Relaxed crystal structures

La2ZnTiO6 (P21/c), relaxed in r2SCAN:
{"group": "P2_1/n", "cell": {"a": 5.568, "b": 5.63, "c": 7.888, "beta": 90.07}, "sites": [["La", "4e", 0.992, 0.0388, 0.2492], ["Zn", "2c", 0, 0.5, 0], ["Ti", "2b", 0.5, 0, 0], ["O", "4e", 0.0815, 0.4795, 0.2588], ["O", "4e", 0.7014, 0.2807, 0.0447], ["O", "4e", 0.2207, 0.2023, 0.9579]]}

ZnTiO3 (R-3), relaxed in PBE0:
{"group": "R-3", "cell": {"a": 5.066, "c": 13.907}, "sites": [["Zn", "6c", 0, 0, 0.3614], ["Ti", "6c", 0, 0, 0.1465], ["O", "18f", 0.3178, 0.0228, 0.245]]}

ZnTi(BO3)2 (R-3), relaxed in r2SCAN:
{"group": "R-3", "cell": {"a": 4.657, "c": 14.552}, "sites": [["Zn", "3a", 0, 0, 0], ["Ti", "3b", 0, 0, 0.5], ["B", "6c", 0, 0, 0.2468], ["O", "18f", 0.2855, 0.9809, 0.2466]]}

Zn2TiGeO6 (R3), relaxed in r2SCAN:
{"group": "R3", "cell": {"a": 5.029, "c": 13.806}, "sites": [["Zn", "3a", 0, 0, 0.361], ["Zn", "3a", 0, 0, 0.6331], ["Ti", "3a", 0, 0, 0.1485], ["Ge", "3a", 0, 0, 0.8485], ["O", "9b", 0.3242, 0.0311, 0.2459], ["O", "9b", 0.6931, 0.9842, 0.7574]]}

ZnTiO3 (Imma), relaxed in r2SCAN:
{"group": "Imma", "cell": {"a": 5.955, "b": 17.69, "c": 8.432}, "sites": [["Zn", "4c", 0.25, 0.25, 0.25], ["Zn", "4e", 0, 0.25, 0.6268], ["Zn", "8h", 0, 0.0862, 0.3834], ["Ti", "8h", 0, 0.1622, 0.005], ["Ti", "8g", 0.25, 0.9234, 0.25], ["O", "8h", 0, 0.9904, 0.2673], ["O", "8h", 0, 0.1684, 0.23], ["O", "8h", 0, 0.1568, 0.7623], ["O", "16j", 0.2599, 0.0932, 0.5227], ["O", "8i", 0.2812, 0.25, 0.5046]]}

ZnTiO3 (Imma), relaxed in PBE0:
{"group": "Imma", "cell": {"a": 5.948, "b": 17.749, "c": 8.438}, "sites": [["Zn", "4c", 0.25, 0.25, 0.25], ["Zn", "4e", 0, 0.25, 0.6266], ["Zn", "8h", 0, 0.0857, 0.383], ["Ti", "8h", 0, 0.1626, 0.0049], ["Ti", "8g", 0.25, 0.9224, 0.25], ["O", "8h", 0, 0.9887, 0.2688], ["O", "8h", 0, 0.1679, 0.2283], ["O", "8h", 0, 0.1568, 0.763], ["O", "16j", 0.2604, 0.0944, 0.524], ["O", "8i", 0.2827, 0.25, 0.5041]]}
